Relaxed structures from a DFT study of N at the Σ13 (431)[-111] symmetric tilt grain boundary in fcc Cu

They can include metastable forms and reference structures, such as a clean host or a free molecule. Learned potentials proposed many of the starting structures, and made any amorphous part.

A slab (Cu203), relaxed in r2SCAN with the first 30 atoms held:
203
Lattice="8.2576 5.2632 0 -2.0644 10.5264 0 0 0 36.46" pbc="T T F"
Cu -0.029 3.388 15.951
Cu 2.036 8.652 15.951
Cu 4.1 13.915 15.951
Cu 2.105 2.071 16.213
Cu 4.17 7.334 16.213
Cu 6.234 12.598 16.213
Cu 0.033 5.803 16.358
Cu 6.226 5.803 16.358
Cu 2.098 11.066 16.358
Cu -0.005 1.478 17.526
Cu 4.051 5.285 17.508
Cu 2.06 6.742 17.526
Cu -0.078 10.548 17.508
Cu 6.115 10.548 17.508
Cu 4.124 12.005 17.526
Cu 4.104 2.859 17.551
Cu 1.799 4.215 17.596
Cu -0.024 8.122 17.551
Cu 6.169 8.122 17.551
Cu 3.864 9.479 17.596
Cu 5.928 14.742 17.596
Cu 0.006 5.762 18.693
Cu 6.199 5.762 18.693
Cu 2.07 11.025 18.693
Cu 2.086 2.026 18.859
Cu 4.151 7.29 18.859
Cu 6.215 12.553 18.859
Cu -0.052 3.345 19.14
Cu 2.012 8.609 19.14
Cu 4.077 13.872 19.14
Cu 4.198 4.792 6.508
Cu 6.255 10.062 6.509
Cu 0.03 3.397 6.81
Cu 2.125 8.628 6.832
Cu 4.169 13.913 6.807
Cu 2.084 1.993 7.133
Cu 4.163 7.215 7.104
Cu 6.21 12.479 7.118
Cu 0.03 5.825 7.403
Cu 6.235 5.808 7.401
Cu 2.078 11.05 7.432
Cu 2.089 4.396 7.729
Cu 4.153 9.644 7.727
Cu 6.221 14.907 7.748
Cu 4.144 2.929 8.063
Cu 0.019 8.233 8.059
Cu 6.208 8.198 8.07
Cu 0.02 1.526 8.415
Cu 2.076 6.787 8.416
Cu 4.139 12.049 8.412
Cu 0.013 10.643 8.739
Cu 4.142 5.404 8.825
Cu 6.201 10.661 8.826
Cu 0.027 3.982 9.168
Cu 6.217 3.976 9.163
Cu 2.077 9.242 9.152
Cu 2.083 2.561 9.517
Cu 4.151 7.835 9.524
Cu 6.22 13.1 9.512
Cu 0.036 6.418 9.85
Cu 2.09 11.673 9.847
Cu 6.23 6.416 9.852
Cu 2.094 4.998 10.212
Cu 4.154 10.258 10.215
Cu 6.233 15.532 10.201
Cu 4.152 3.57 10.533
Cu 0.024 8.843 10.528
Cu 6.217 8.835 10.538
Cu 0.029 2.163 10.916
Cu 2.096 7.426 10.912
Cu 4.158 12.684 10.907
Cu 0.035 11.274 11.243
Cu 4.166 6.013 11.259
Cu 6.228 11.279 11.253
Cu 0.032 4.588 11.596
Cu 6.228 4.586 11.588
Cu 2.096 9.847 11.587
Cu 2.083 3.175 11.968
Cu 4.148 8.439 11.98
Cu 6.213 13.705 11.965
Cu 0.04 7.023 12.298
Cu 6.232 7.02 12.304
Cu 2.102 12.281 12.296
Cu 0.048 0.346 12.668
Cu 2.112 5.61 12.672
Cu 4.176 10.872 12.674
Cu 4.148 4.168 12.955
Cu 0.02 9.436 12.953
Cu 6.213 9.436 12.955
Cu 0.025 2.773 13.401
Cu 2.09 8.035 13.401
Cu 4.154 13.298 13.395
Cu 2.112 1.377 13.714
Cu 4.178 6.64 13.721
Cu 6.242 11.907 13.715
Cu 0.051 5.192 14.013
Cu 6.244 5.189 14.01
Cu 2.115 10.453 14.008
Cu 2.057 3.794 14.463
Cu 4.12 9.06 14.47
Cu 6.186 14.322 14.463
Cu 0.034 7.638 14.772
Cu 6.227 7.639 14.774
Cu 2.098 12.899 14.77
Cu 0.077 0.942 15.132
Cu 2.142 6.203 15.135
Cu 4.207 11.47 15.134
Cu 4.163 4.742 15.295
Cu 0.035 10.008 15.293
Cu 6.228 10.01 15.294
Cu 4.114 4.693 19.724
Cu -0.015 9.956 19.724
Cu 6.179 9.958 19.724
Cu 0.04 0.892 19.913
Cu 2.105 6.155 19.914
Cu 4.169 11.419 19.914
Cu 0.002 7.59 20.293
Cu 6.195 7.591 20.292
Cu 2.066 12.854 20.293
Cu 2.021 3.751 20.601
Cu 4.086 9.015 20.601
Cu 6.15 14.278 20.603
Cu 0.003 5.144 21.045
Cu 6.196 5.144 21.044
Cu 2.068 10.407 21.045
Cu 2.072 1.325 21.339
Cu 4.136 6.588 21.338
Cu 6.2 11.851 21.34
Cu -0.011 2.721 21.667
Cu 2.054 7.985 21.667
Cu 4.118 13.248 21.667
Cu 4.109 4.128 22.088
Cu -0.019 9.391 22.088
Cu 6.174 9.391 22.088
Cu 0.002 0.299 22.385
Cu 2.067 5.562 22.384
Cu 4.132 10.825 22.385
Cu -0.004 6.974 22.758
Cu 6.189 6.975 22.757
Cu 2.061 12.238 22.758
Cu 2.046 3.13 23.088
Cu 4.11 8.393 23.089
Cu 6.175 13.656 23.089
Cu -0.011 4.54 23.464
Cu 6.182 4.54 23.464
Cu 2.053 9.803 23.464
Cu 4.12 5.967 23.8
Cu -0.008 11.23 23.8
Cu 6.185 11.23 23.801
Cu -0.011 2.119 24.142
Cu 2.054 7.382 24.142
Cu 4.118 12.646 24.142
Cu 4.112 3.531 24.514
Cu -0.017 8.794 24.514
Cu 6.176 8.795 24.514
Cu 2.051 4.953 24.847
Cu 4.116 10.216 24.847
Cu 6.18 15.479 24.848
Cu -0.012 6.368 25.207
Cu 6.181 6.368 25.207
Cu 2.053 11.631 25.207
Cu 2.046 2.519 25.555
Cu 4.111 7.782 25.555
Cu 6.175 13.045 25.556
Cu -0.019 3.935 25.913
Cu 6.174 3.935 25.913
Cu 2.045 9.198 25.913
Cu 4.109 5.358 26.256
Cu -0.019 10.622 26.256
Cu 6.174 10.622 26.256
Cu -0.013 1.515 26.604
Cu 2.052 6.777 26.604
Cu 4.116 12.041 26.604
Cu 4.105 2.929 26.951
Cu -0.024 8.192 26.951
Cu 6.169 8.192 26.951
Cu 2.043 4.339 27.289
Cu 4.108 9.602 27.288
Cu 6.172 14.866 27.289
Cu -0.037 5.762 27.641
Cu 6.156 5.762 27.64
Cu 2.027 11.025 27.64
Cu 2.03 1.886 28.055
Cu 4.095 7.149 28.055
Cu 6.159 12.412 28.056
Cu -0.035 3.298 28.391
Cu 2.029 8.561 28.391
Cu 4.094 13.824 28.391
Cu 4.102 4.741 28.735
Cu -0.027 10.005 28.734
Cu 6.166 10.005 28.734
Cu -0.019 0.907 29.056
Cu 2.045 6.169 29.056
Cu 4.109 11.432 29.055
Cu -0.026 7.584 29.363
Cu 6.167 7.584 29.363
Cu 2.038 12.847 29.363
Cu 2.045 3.751 29.654
Cu 4.109 9.015 29.654
Cu 6.174 14.279 29.654
Cu 0.009 5.157 29.958
Cu 6.202 5.157 29.957
Cu 2.073 10.42 29.957

A slab (Cu203), relaxed in r2SCAN with the first 30 atoms held:
203
Lattice="8.2576 5.2632 0 -2.0644 10.5264 0 0 0 36.46" pbc="T T F"
Cu -0.029 3.389 15.951
Cu 2.035 8.652 15.951
Cu 4.101 13.914 15.951
Cu 2.105 2.071 16.213
Cu 4.17 7.334 16.213
Cu 6.234 12.597 16.213
Cu 0.033 5.803 16.358
Cu 6.226 5.803 16.358
Cu 2.098 11.066 16.358
Cu -0.005 1.479 17.526
Cu 4.051 5.285 17.508
Cu 2.059 6.742 17.526
Cu -0.078 10.548 17.508
Cu 6.115 10.548 17.508
Cu 4.125 12.004 17.526
Cu 4.105 2.859 17.551
Cu 1.799 4.215 17.596
Cu -0.025 8.122 17.551
Cu 6.169 8.122 17.551
Cu 3.864 9.479 17.596
Cu 5.928 14.742 17.596
Cu 0.005 5.762 18.693
Cu 6.199 5.762 18.693
Cu 2.071 11.025 18.693
Cu 2.086 2.026 18.859
Cu 4.151 7.29 18.859
Cu 6.215 12.553 18.859
Cu -0.052 3.346 19.14
Cu 2.012 8.609 19.14
Cu 4.077 13.871 19.14
Cu 4.188 4.8 6.507
Cu 6.244 10.07 6.507
Cu 0.02 3.405 6.809
Cu 2.116 8.637 6.829
Cu 4.159 13.921 6.806
Cu 2.074 2.001 7.131
Cu 4.154 7.223 7.102
Cu 6.2 12.487 7.116
Cu 0.02 5.833 7.401
Cu 6.225 5.815 7.399
Cu 2.069 11.058 7.43
Cu 2.079 4.403 7.728
Cu 4.144 9.651 7.725
Cu 6.21 14.914 7.747
Cu 4.134 2.937 8.062
Cu 0.009 8.24 8.058
Cu 6.198 8.206 8.069
Cu 0.01 1.534 8.413
Cu 2.066 6.795 8.414
Cu 4.13 12.056 8.411
Cu 0.004 10.65 8.738
Cu 4.133 5.412 8.823
Cu 6.192 10.668 8.825
Cu 0.019 3.989 9.166
Cu 6.208 3.982 9.162
Cu 2.068 9.248 9.15
Cu 2.075 2.567 9.516
Cu 4.143 7.842 9.522
Cu 6.211 13.106 9.511
Cu 0.028 6.424 9.848
Cu 2.082 11.68 9.846
Cu 6.222 6.422 9.85
Cu 2.086 5.004 10.21
Cu 4.147 10.264 10.213
Cu 6.225 15.538 10.2
Cu 4.144 3.575 10.531
Cu 0.017 8.849 10.527
Cu 6.209 8.84 10.536
Cu 0.022 2.168 10.915
Cu 2.089 7.431 10.91
Cu 4.151 12.689 10.905
Cu 0.029 11.279 11.242
Cu 4.16 6.018 11.257
Cu 6.222 11.284 11.252
Cu 0.026 4.593 11.595
Cu 6.222 4.591 11.587
Cu 2.09 9.852 11.586
Cu 2.078 3.179 11.967
Cu 4.142 8.443 11.978
Cu 6.207 13.71 11.964
Cu 0.035 7.027 12.297
Cu 6.227 7.025 12.303
Cu 2.097 12.285 12.295
Cu 0.043 0.35 12.667
Cu 2.107 5.614 12.671
Cu 4.172 10.876 12.673
Cu 4.144 4.172 12.954
Cu 0.016 9.44 12.952
Cu 6.208 9.439 12.954
Cu 0.021 2.777 13.4
Cu 2.086 8.039 13.4
Cu 4.15 13.302 13.394
Cu 2.109 1.381 13.713
Cu 4.174 6.643 13.72
Cu 6.239 11.91 13.714
Cu 0.049 5.195 14.012
Cu 6.241 5.192 14.009
Cu 2.112 10.456 14.007
Cu 2.054 3.797 14.463
Cu 4.117 9.062 14.47
Cu 6.183 14.324 14.463
Cu 0.032 7.64 14.772
Cu 6.225 7.641 14.775
Cu 2.096 12.901 14.77
Cu 0.076 0.944 15.131
Cu 2.141 6.206 15.134
Cu 4.205 11.472 15.133
Cu 4.162 4.744 15.294
Cu 0.033 10.01 15.293
Cu 6.227 10.012 15.293
Cu 4.114 4.694 19.724
Cu -0.015 9.957 19.724
Cu 6.179 9.958 19.724
Cu 0.04 0.892 19.914
Cu 2.104 6.155 19.914
Cu 4.169 11.419 19.915
Cu 0.002 7.591 20.293
Cu 6.195 7.592 20.292
Cu 2.066 12.854 20.293
Cu 2.021 3.752 20.601
Cu 4.085 9.016 20.602
Cu 6.149 14.278 20.603
Cu 0.003 5.144 21.045
Cu 6.196 5.145 21.045
Cu 2.067 10.408 21.045
Cu 2.071 1.325 21.339
Cu 4.136 6.589 21.339
Cu 6.2 11.852 21.34
Cu -0.011 2.722 21.667
Cu 2.054 7.986 21.667
Cu 4.118 13.249 21.667
Cu 4.109 4.128 22.088
Cu -0.02 9.391 22.088
Cu 6.174 9.392 22.089
Cu 0.002 0.3 22.385
Cu 2.067 5.563 22.385
Cu 4.131 10.826 22.385
Cu -0.004 6.975 22.758
Cu 6.189 6.976 22.758
Cu 2.061 12.239 22.759
Cu 2.045 3.131 23.089
Cu 4.11 8.394 23.089
Cu 6.174 13.657 23.09
Cu -0.011 4.541 23.465
Cu 6.182 4.541 23.465
Cu 2.053 9.804 23.465
Cu 4.12 5.968 23.801
Cu -0.009 11.231 23.801
Cu 6.184 11.231 23.802
Cu -0.011 2.12 24.143
Cu 2.053 7.383 24.143
Cu 4.118 12.647 24.143
Cu 4.111 3.533 24.515
Cu -0.017 8.796 24.515
Cu 6.176 8.796 24.515
Cu 2.051 4.954 24.848
Cu 4.115 10.217 24.848
Cu 6.18 15.48 24.848
Cu -0.013 6.369 25.208
Cu 6.181 6.369 25.207
Cu 2.052 11.632 25.208
Cu 2.045 2.52 25.556
Cu 4.11 7.783 25.556
Cu 6.174 13.046 25.556
Cu -0.02 3.937 25.914
Cu 6.173 3.937 25.914
Cu 2.044 9.2 25.914
Cu 4.109 5.36 26.257
Cu -0.02 10.623 26.256
Cu 6.173 10.623 26.257
Cu -0.014 1.516 26.605
Cu 2.051 6.779 26.605
Cu 4.115 12.042 26.605
Cu 4.104 2.931 26.952
Cu -0.025 8.194 26.952
Cu 6.168 8.194 26.952
Cu 2.042 4.34 27.29
Cu 4.107 9.604 27.289
Cu 6.171 14.867 27.29
Cu -0.039 5.764 27.642
Cu 6.155 5.764 27.641
Cu 2.026 11.027 27.641
Cu 2.029 1.888 28.056
Cu 4.093 7.15 28.056
Cu 6.158 12.414 28.057
Cu -0.037 3.3 28.392
Cu 2.028 8.563 28.392
Cu 4.092 13.826 28.392
Cu 4.1 4.743 28.735
Cu -0.029 10.007 28.735
Cu 6.165 10.007 28.735
Cu -0.021 0.908 29.057
Cu 2.044 6.171 29.057
Cu 4.108 11.434 29.056
Cu -0.028 7.587 29.364
Cu 6.165 7.586 29.364
Cu 2.036 12.849 29.363
Cu 2.043 3.754 29.655
Cu 4.107 9.017 29.654
Cu 6.172 14.281 29.655
Cu 0.007 5.159 29.959
Cu 6.2 5.159 29.958
Cu 2.071 10.422 29.958

A slab (Cu204), relaxed in r2SCAN with the first 30 atoms held:
204
Lattice="8.2576 5.2632 0 -2.0644 10.5264 0 0 0 36.46" pbc="T T F"
Cu -0.029 3.389 15.951
Cu 2.035 8.652 15.951
Cu 4.101 13.914 15.951
Cu 2.105 2.071 16.213
Cu 4.17 7.334 16.213
Cu 6.234 12.597 16.213
Cu 0.033 5.803 16.358
Cu 6.226 5.803 16.358
Cu 2.098 11.066 16.358
Cu -0.005 1.479 17.526
Cu 4.051 5.285 17.508
Cu 2.059 6.742 17.526
Cu -0.078 10.548 17.508
Cu 6.115 10.548 17.508
Cu 4.125 12.004 17.526
Cu 4.105 2.859 17.551
Cu 1.799 4.215 17.596
Cu -0.025 8.122 17.551
Cu 6.169 8.122 17.551
Cu 3.864 9.479 17.596
Cu 5.928 14.742 17.596
Cu 0.005 5.762 18.693
Cu 6.199 5.762 18.693
Cu 2.071 11.025 18.693
Cu 2.086 2.026 18.859
Cu 4.151 7.29 18.859
Cu 6.215 12.553 18.859
Cu -0.052 3.346 19.14
Cu 2.012 8.609 19.14
Cu 4.077 13.871 19.14
Cu 4.171 4.814 6.498
Cu 0.043 10.077 6.499
Cu 6.236 10.078 6.498
Cu 0.017 3.404 6.795
Cu 2.08 8.665 6.794
Cu 4.145 13.931 6.795
Cu 2.071 1.977 7.094
Cu 4.135 7.24 7.095
Cu 6.2 12.505 7.095
Cu 0.018 5.825 7.391
Cu 6.21 5.824 7.392
Cu 2.082 11.086 7.391
Cu 2.072 4.396 7.723
Cu 4.136 9.659 7.721
Cu 6.201 14.923 7.723
Cu 4.128 2.95 8.059
Cu -0.002 8.214 8.06
Cu 6.192 8.215 8.059
Cu 0.001 1.541 8.403
Cu 2.066 6.803 8.404
Cu 4.13 12.067 8.403
Cu 4.127 5.418 8.815
Cu -0.002 10.682 8.816
Cu 6.191 10.682 8.815
Cu 0.014 3.991 9.156
Cu 6.207 3.99 9.157
Cu 2.079 9.254 9.156
Cu 2.075 2.585 9.513
Cu 4.139 7.848 9.513
Cu 6.203 13.112 9.513
Cu 0.025 6.428 9.843
Cu 6.218 6.428 9.842
Cu 2.09 11.691 9.842
Cu 2.083 5.011 10.207
Cu 4.147 10.274 10.206
Cu 6.212 15.538 10.207
Cu 4.142 3.584 10.53
Cu 0.013 8.848 10.53
Cu 6.206 8.848 10.529
Cu 0.021 2.172 10.907
Cu 2.085 7.436 10.907
Cu 4.149 12.699 10.907
Cu 4.156 6.026 11.25
Cu 6.22 11.289 11.25
Cu 0.027 11.289 11.25
Cu 0.023 4.597 11.588
Cu 6.216 4.596 11.588
Cu 2.088 9.86 11.587
Cu 2.075 3.187 11.971
Cu 4.14 8.45 11.971
Cu 6.204 13.713 11.971
Cu 0.032 7.03 12.297
Cu 6.226 7.03 12.296
Cu 2.097 12.293 12.297
Cu 0.041 0.355 12.669
Cu 2.105 5.618 12.669
Cu 4.169 10.881 12.668
Cu 4.142 4.18 12.952
Cu 0.013 9.443 12.952
Cu 6.206 9.443 12.952
Cu 0.019 2.78 13.397
Cu 2.084 8.043 13.397
Cu 4.148 13.306 13.397
Cu 2.108 1.385 13.715
Cu 4.173 6.648 13.715
Cu 6.237 11.911 13.715
Cu 0.047 5.197 14.009
Cu 6.24 5.197 14.009
Cu 2.112 10.46 14.009
Cu 2.053 3.801 14.467
Cu 4.117 9.064 14.467
Cu 6.181 14.327 14.467
Cu 0.03 7.642 14.771
Cu 6.224 7.642 14.771
Cu 2.095 12.905 14.771
Cu 0.075 0.947 15.131
Cu 2.14 6.21 15.131
Cu 4.204 11.473 15.131
Cu 4.162 4.748 15.293
Cu 0.033 10.012 15.293
Cu 6.226 10.012 15.292
Cu 4.115 4.694 19.724
Cu -0.014 9.957 19.724
Cu 6.179 9.957 19.724
Cu 0.04 0.892 19.914
Cu 2.105 6.156 19.914
Cu 4.169 11.419 19.914
Cu 0.002 7.591 20.292
Cu 6.195 7.591 20.292
Cu 2.066 12.854 20.292
Cu 2.021 3.752 20.602
Cu 4.086 9.015 20.602
Cu 6.15 14.278 20.602
Cu 0.004 5.144 21.045
Cu 6.197 5.144 21.045
Cu 2.068 10.408 21.045
Cu 2.072 1.325 21.339
Cu 4.137 6.588 21.339
Cu 6.201 11.852 21.339
Cu -0.01 2.722 21.667
Cu 2.054 7.985 21.667
Cu 4.119 13.248 21.667
Cu 4.11 4.128 22.088
Cu -0.019 9.391 22.088
Cu 6.175 9.391 22.088
Cu 0.004 0.299 22.385
Cu 2.068 5.562 22.385
Cu 4.132 10.826 22.385
Cu -0.003 6.975 22.758
Cu 6.191 6.975 22.758
Cu 2.062 12.238 22.758
Cu 2.047 3.13 23.09
Cu 4.111 8.393 23.09
Cu 6.176 13.657 23.09
Cu -0.01 4.54 23.465
Cu 6.183 4.54 23.465
Cu 2.054 9.803 23.465
Cu 4.121 5.967 23.801
Cu -0.007 11.23 23.801
Cu 6.186 11.23 23.801
Cu -0.009 2.119 24.143
Cu 2.055 7.382 24.143
Cu 4.119 12.645 24.143
Cu 4.113 3.532 24.515
Cu -0.016 8.795 24.515
Cu 6.178 8.795 24.515
Cu 2.053 4.953 24.848
Cu 4.117 10.216 24.848
Cu 6.181 15.479 24.848
Cu -0.011 6.368 25.208
Cu 6.183 6.368 25.208
Cu 2.054 11.631 25.208
Cu 2.047 2.519 25.556
Cu 4.112 7.782 25.556
Cu 6.176 13.045 25.556
Cu -0.018 3.936 25.915
Cu 6.175 3.936 25.915
Cu 2.046 9.199 25.915
Cu 4.111 5.359 26.257
Cu -0.018 10.622 26.257
Cu 6.175 10.622 26.257
Cu -0.012 1.515 26.605
Cu 2.053 6.778 26.605
Cu 4.117 12.041 26.605
Cu 4.106 2.929 26.953
Cu -0.023 8.193 26.953
Cu 6.17 8.193 26.953
Cu 2.044 4.339 27.29
Cu 4.109 9.603 27.29
Cu 6.173 14.866 27.29
Cu -0.036 5.762 27.642
Cu 6.157 5.762 27.642
Cu 2.028 11.025 27.642
Cu 2.031 1.886 28.057
Cu 4.095 7.149 28.057
Cu 6.16 12.413 28.057
Cu -0.035 3.298 28.393
Cu 2.03 8.561 28.392
Cu 4.094 13.825 28.393
Cu 4.102 4.742 28.736
Cu -0.026 10.005 28.736
Cu 6.167 10.005 28.736
Cu -0.019 0.907 29.057
Cu 2.046 6.17 29.057
Cu 4.11 11.433 29.057
Cu -0.026 7.585 29.364
Cu 6.167 7.585 29.364
Cu 2.038 12.848 29.364
Cu 2.045 3.753 29.655
Cu 4.11 9.016 29.655
Cu 6.174 14.279 29.655
Cu 0.009 5.157 29.959
Cu 6.203 5.157 29.959
Cu 2.074 10.421 29.959

A slab (Cu204N), relaxed in r2SCAN with the first 30 atoms held:
205
Lattice="8.2576 5.2632 0 -2.0644 10.5264 0 0 0 36.46" pbc="T T F"
Cu -0.029 3.389 15.951
Cu 2.035 8.652 15.951
Cu 4.101 13.914 15.951
Cu 2.105 2.071 16.213
Cu 4.17 7.334 16.213
Cu 6.234 12.597 16.213
Cu 0.033 5.803 16.358
Cu 6.226 5.803 16.358
Cu 2.098 11.066 16.358
Cu -0.005 1.479 17.526
Cu 4.051 5.285 17.508
Cu 2.059 6.742 17.526
Cu -0.078 10.548 17.508
Cu 6.115 10.548 17.508
Cu 4.125 12.004 17.526
Cu 4.105 2.859 17.551
Cu 1.799 4.215 17.596
Cu -0.025 8.122 17.551
Cu 6.169 8.122 17.551
Cu 3.864 9.479 17.596
Cu 5.928 14.742 17.596
Cu 0.005 5.762 18.693
Cu 6.199 5.762 18.693
Cu 2.071 11.025 18.693
Cu 2.086 2.026 18.859
Cu 4.151 7.29 18.859
Cu 6.215 12.553 18.859
Cu -0.052 3.346 19.14
Cu 2.012 8.609 19.14
Cu 4.077 13.871 19.14
N 2.076 13.149 6.448
Cu 4.056 4.591 6.487
Cu 6.241 10.052 6.491
Cu 0.016 10.187 6.515
Cu 0.037 3.433 6.777
Cu 2.063 8.763 6.785
Cu 3.985 13.663 6.751
Cu 2.238 2.175 6.926
Cu 4.084 7.144 7.054
Cu 2.233 11.274 7.115
Cu 6.167 12.464 7.105
Cu 6.142 5.714 7.356
Cu -0.008 5.855 7.39
Cu 4.144 9.629 7.705
Cu 6.131 14.86 7.656
Cu 2.005 4.488 7.809
Cu 6.181 8.143 8.003
Cu -0.017 8.261 8.031
Cu 0.06 1.503 8.257
Cu 4.122 2.98 8.352
Cu 2.047 6.865 8.401
Cu 4.167 12.004 8.522
Cu 4.12 5.433 8.822
Cu 6.197 10.628 8.814
Cu 0.036 10.737 8.781
Cu -0.016 3.957 9.147
Cu 2.091 9.321 9.111
Cu 6.229 3.978 9.154
Cu 2.029 2.582 9.53
Cu 4.143 7.844 9.49
Cu 6.217 13.099 9.506
Cu 0.028 6.426 9.825
Cu 6.251 6.417 9.8
Cu 2.082 11.664 9.902
Cu 2.079 5.02 10.231
Cu 4.149 10.244 10.235
Cu 6.236 15.54 10.157
Cu 6.201 8.818 10.521
Cu 0.029 8.859 10.499
Cu 4.14 3.605 10.623
Cu 0.01 2.153 10.895
Cu 2.094 7.453 10.885
Cu 4.147 12.701 10.936
Cu 6.221 11.28 11.24
Cu 4.174 6.038 11.25
Cu 0.019 11.28 11.255
Cu 0.015 4.586 11.576
Cu 6.236 4.609 11.581
Cu 2.083 9.847 11.599
Cu 2.065 3.18 11.989
Cu 4.143 8.442 11.976
Cu 6.214 13.717 11.952
Cu 0.038 7.029 12.277
Cu 6.23 7.028 12.294
Cu 2.089 12.289 12.33
Cu 0.043 0.351 12.661
Cu 2.109 5.622 12.664
Cu 4.166 10.877 12.679
Cu 6.205 9.442 12.948
Cu 4.145 4.192 12.985
Cu 0.013 9.433 12.95
Cu 0.016 2.777 13.395
Cu 2.087 8.035 13.392
Cu 4.15 13.312 13.399
Cu 2.104 1.376 13.726
Cu 4.174 6.651 13.721
Cu 6.238 11.914 13.699
Cu 0.049 5.198 13.998
Cu 6.244 5.202 14.008
Cu 2.108 10.452 14.016
Cu 2.051 3.802 14.471
Cu 4.118 9.066 14.475
Cu 6.182 14.326 14.46
Cu 0.031 7.635 14.766
Cu 6.225 7.646 14.774
Cu 2.094 12.907 14.783
Cu 0.073 0.945 15.132
Cu 2.139 6.208 15.134
Cu 4.207 11.476 15.134
Cu 4.162 4.752 15.305
Cu 0.028 10.001 15.298
Cu 6.232 10.02 15.287
Cu 4.112 4.691 19.723
Cu -0.015 9.956 19.723
Cu 6.178 9.956 19.723
Cu 0.04 0.892 19.914
Cu 2.103 6.156 19.914
Cu 4.169 11.417 19.914
Cu 0.002 7.59 20.292
Cu 6.195 7.59 20.291
Cu 2.065 12.853 20.293
Cu 2.02 3.751 20.603
Cu 4.085 9.014 20.6
Cu 6.15 14.278 20.6
Cu 0.003 5.143 21.044
Cu 6.196 5.143 21.043
Cu 2.067 10.406 21.045
Cu 2.071 1.324 21.339
Cu 4.136 6.586 21.336
Cu 6.2 11.851 21.337
Cu -0.011 2.72 21.667
Cu 2.053 7.984 21.667
Cu 4.118 13.247 21.665
Cu 4.109 4.126 22.088
Cu -0.02 9.39 22.087
Cu 6.174 9.39 22.087
Cu 0.002 0.298 22.384
Cu 2.067 5.561 22.384
Cu 4.132 10.824 22.384
Cu -0.004 6.973 22.756
Cu 6.189 6.974 22.757
Cu 2.061 12.237 22.758
Cu 2.045 3.129 23.09
Cu 4.11 8.392 23.086
Cu 6.174 13.655 23.087
Cu -0.011 4.539 23.463
Cu 6.182 4.539 23.462
Cu 2.053 9.803 23.463
Cu 4.12 5.966 23.798
Cu -0.009 11.229 23.799
Cu 6.184 11.229 23.799
Cu -0.011 2.118 24.141
Cu 2.053 7.381 24.142
Cu 4.118 12.644 24.14
Cu 4.112 3.531 24.513
Cu -0.018 8.794 24.512
Cu 6.176 8.794 24.513
Cu 2.051 4.952 24.847
Cu 4.115 10.215 24.846
Cu 6.18 15.479 24.846
Cu -0.013 6.367 25.206
Cu 6.181 6.367 25.206
Cu 2.052 11.63 25.207
Cu 2.046 2.518 25.555
Cu 4.11 7.781 25.553
Cu 6.174 13.044 25.553
Cu -0.02 3.935 25.912
Cu 6.173 3.935 25.911
Cu 2.044 9.198 25.912
Cu 4.109 5.358 26.253
Cu -0.02 10.621 26.255
Cu 6.173 10.621 26.254
Cu -0.014 1.514 26.602
Cu 2.051 6.777 26.603
Cu 4.115 12.04 26.602
Cu 4.104 2.929 26.949
Cu -0.025 8.192 26.949
Cu 6.168 8.192 26.949
Cu 2.042 4.338 27.287
Cu 4.107 9.602 27.287
Cu 6.171 14.865 27.286
Cu -0.038 5.762 27.638
Cu 6.155 5.761 27.638
Cu 2.026 11.025 27.639
Cu 2.029 1.885 28.053
Cu 4.093 7.149 28.053
Cu 6.158 12.412 28.052
Cu -0.036 3.297 28.389
Cu 2.028 8.561 28.389
Cu 4.092 13.824 28.388
Cu 4.1 4.741 28.731
Cu -0.029 10.004 28.732
Cu 6.165 10.005 28.732
Cu -0.02 0.906 29.054
Cu 2.044 6.169 29.054
Cu 4.109 11.433 29.054
Cu -0.028 7.584 29.36
Cu 6.166 7.584 29.361
Cu 2.037 12.848 29.36
Cu 2.043 3.752 29.652
Cu 4.108 9.015 29.651
Cu 6.172 14.277 29.651
Cu 0.007 5.157 29.955
Cu 6.2 5.156 29.954
Cu 2.071 10.42 29.955
